Relaxed crystal structures

NH4ReO4 (I41/a), relaxed in r2SCAN+rVV10:
{"group": "I4_1/a", "origin": 2, "cell": {"a": 5.97, "c": 12.141}, "sites": [["Re", "4a", 0, 0.25, 0.125], ["N", "4b", 0, 0.25, 0.625], ["O", "16f", 0.1293, 0.0498, 0.2063], ["H", "16f", 0.0476, 0.8809, 0.3252]]}

Li2WO4·H2O (P21), relaxed in r2SCAN+rVV10:
{"group": "P2_1", "cell": {"a": 5.744, "b": 5.086, "c": 8.537, "beta": 108.02}, "sites": [["W", "2a", 0.2658, 0, 0.2035], ["O", "2a", 0.954, 0.0869, 0.167], ["O", "2a", 0.4386, 0.1326, 0.3971], ["O", "2a", 0.3762, 0.1335, 0.0471], ["O", "2a", 0.3115, 0.6519, 0.21], ["O", "2a", 0.8956, 0.4269, 0.412], ["Li", "2a", 0.3399, 0.5046, 1.0024], ["Li", "2a", 0.5546, 0.4858, 0.3963], ["H", "2a", 0.9289, 0.3432, 0.3179], ["H", "2a", 0.0024, 0.5785, 0.4445]]}

SnO(OH)2 (P1), relaxed in r2SCAN+rVV10:
{"group": "P1", "cell": {"a": 5.538, "b": 5.519, "c": 5.114, "alpha": 77.85, "beta": 112.51, "gamma": 119.68}, "sites": [["Sn", "1a", 0.333, 0.667, 0], ["Sn", "1a", 0.6398, 0.3185, -0.0039], ["O", "1a", 0.4511, -0.0145, 0.2276], ["O", "1a", 0.0631, 0.363, 0.217], ["O", "1a", 0.7132, 0.6285, 0.2254], ["O", "1a", 0.5439, 0.009, 0.7524], ["O", "1a", 0.9118, 0.6554, 0.7692], ["O", "1a", 0.2919, 0.3934, 0.7617], ["H", "1a", 0.1437, 0.3693, 0.4326], ["H", "1a", 0.7978, 0.6407, 0.4349], ["H", "1a", 0.4974, 0.0024, 0.539], ["H", "1a", 0.9216, 0.8283, 0.8024]]}

Ca(SeH)Br (P63mc), relaxed in r2SCAN+rVV10:
{"group": "P6_3mc", "cell": {"a": 4.398, "c": 12.549}, "sites": [["Ca", "2b", "1/3", "2/3", 0], ["Br", "2b", "1/3", "2/3", 0.3751], ["Se", "2a", 0, 0, 0.1089], ["H", "2a", 0, 0, 0.2251]]}

SrGeO2(OH)2 (Fdd2), relaxed in r2SCAN+rVV10:
{"group": "Fdd2", "cell": {"a": 10.431, "b": 10.404, "c": 6.717}, "sites": [["Ge", "8a", 0, 0, 0], ["Sr", "8a", 0, 0, 0.522], ["O", "16b", -0.0458, 0.1259, 0.1689], ["O", "16b", 0.1282, 0.0485, -0.1465], ["H", "16b", 0.0205, 0.1988, 0.1454]]}

Sr(SeH)Br (P63mc), relaxed in r2SCAN+rVV10:
{"group": "P6_3mc", "cell": {"a": 4.733, "c": 12.091}, "sites": [["Sr", "2b", "1/3", "2/3", 0], ["Br", "2b", "1/3", "2/3", 0.3707], ["Se", "2a", 0, 0, 0.1123], ["H", "2a", 0, 0, 0.2329]]}

Li2WO4·H2O (Pna21), relaxed in r2SCAN+rVV10:
{"group": "Pna2_1", "cell": {"a": 11.331, "b": 8.503, "c": 5.152}, "sites": [["W", "4a", 0.3666, 0.3594, 0.249], ["Li", "4a", 0.1627, 0.0717, 0.251], ["Li", "4a", 0.1829, 0.6579, 0.2586], ["O", "4a", 0.0162, 0.164, 0.1588], ["O", "4a", 0.288, 0.1963, 0.1187], ["O", "4a", 0.1912, 0.0378, 0.6168], ["O", "4a", 0.1532, 0.8597, 0.093], ["O", "4a", 0.4817, 0.0725, 0.7927], ["H", "4a", 0.5273, 0.1637, 0.8457], ["H", "4a", 0.5147, 0.0337, 0.63]]}

Li2WO4·H2O (P2/c), relaxed in r2SCAN+rVV10:
{"group": "P2/c", "cell": {"a": 6.844, "b": 5.83, "c": 5.086, "beta": 102.52}, "sites": [["W", "2e", 0, 0.1788, 0.25], ["O", "4g", 0.1559, 0.9026, 0.4942], ["O", "4g", 0.1803, 0.3719, 0.4355], ["Li", "4g", 0.2694, 0.6618, 0.3206], ["O", "2f", 0.5, 0.8544, 0.25], ["H", "4g", 0.3993, 0.9557, 0.1405]]}
